Crystal record: Li2MgHgSb2 (P-4m2)

This crystal was built from Li2MgHgAs2 (P-4m2; itself a constructed crystal) by replacing As by Sb.

The geometry is from r2SCAN (VASP, 520 eV cutoff) under symmetry constraints. Single-point runs followed with the hybrid HSE06 (VASP).

Computing times, on virtual CPUs of a shared Intel Xeon server
Method | k-points | One run
r2SCAN (VASP) | 6×6×5 | not given
r2SCAN (GPAW) | 6×6×5 | 4.6 min on 2 CPUs
SCAN (GPAW) | 6×6×5 | 5.1 min on 2 CPUs
HSE06 (VASP) | 4×4×3 | not given
LC-ωPBE (VASP) | 4×4×3 | not given
One run is the wall time to compute the 6-atom cell from scratch, at fixed geometry with those k-points, plus any analysis of its bands, orbitals and charges, which differs between methods.

Spin-orbit coupling is left out of the properties listed below, though the crystal holds Hg and Sb. For the thermal conductivity, force constants were fitted to randomly displaced supercells, with k-meshes of their own, for the phonons' Boltzmann equation with three-phonon, four-phonon and isotope scattering. The crystal is perfect, ordered and at its 0 K volume, and conduction and scattering by electrons are left out. With r2SCAN or PBEsol, half of about 90 measured crystals came within a fifth and nine in ten within a factor of 2, not counting the softest and most anharmonic, for which no value is given. Heat that tunnels between modes is added, by Wigner's formula. Where no program gave Born charges under r2SCAN, PBEsol's were used, which in eleven tests changed a value by up to 4%. A random alloy can conduct several times less than an ordered one, and tens of times less if its masses differ widely.

The crystal is tetragonal (P-4m2). Its primitive cell in fractional coordinates:
a, b, c = 4.716, 4.716, 6.636 Å; α, β, γ = 90°, 90°, 90°
Li 0 0 0
Li 0.5 0.5 0.5
Mg 0.5 0.5 0
Sb 0 0.5 0.2439
Sb 0.5 0 0.7561
Hg 0 0 0.5

Property | Method and value
Band gap (eV) | r2SCAN gives 0.49, HSE06 gives 0.73
Formation energy (eV/atom) | r2SCAN gives −0.508
Volume per atom (Å³) | r2SCAN gives 24.60
Mean lattice thermal conductivity at 300 K (W/(m K)) | r2SCAN gives 1.46

In r2SCAN the gap is direct; the valence edge is mainly Sb p; the conduction edge is mainly Hg s and Sb s. LC-ωPBE typically makes a semiconductor's gap 4.5 eV too wide. The hybrid LC-ωPBE in the program VASP disagrees on the band gap, giving 4.72 eV. All-electron WC in the program FLEUR disagrees on the band gap, giving 0.08 eV.

At 0 K, PBEsol in the program VASP finds no imaginary vibration at the zone centre, though the machine-learned potential PET-OMAD-S finds a vibration that is very soft or unstable.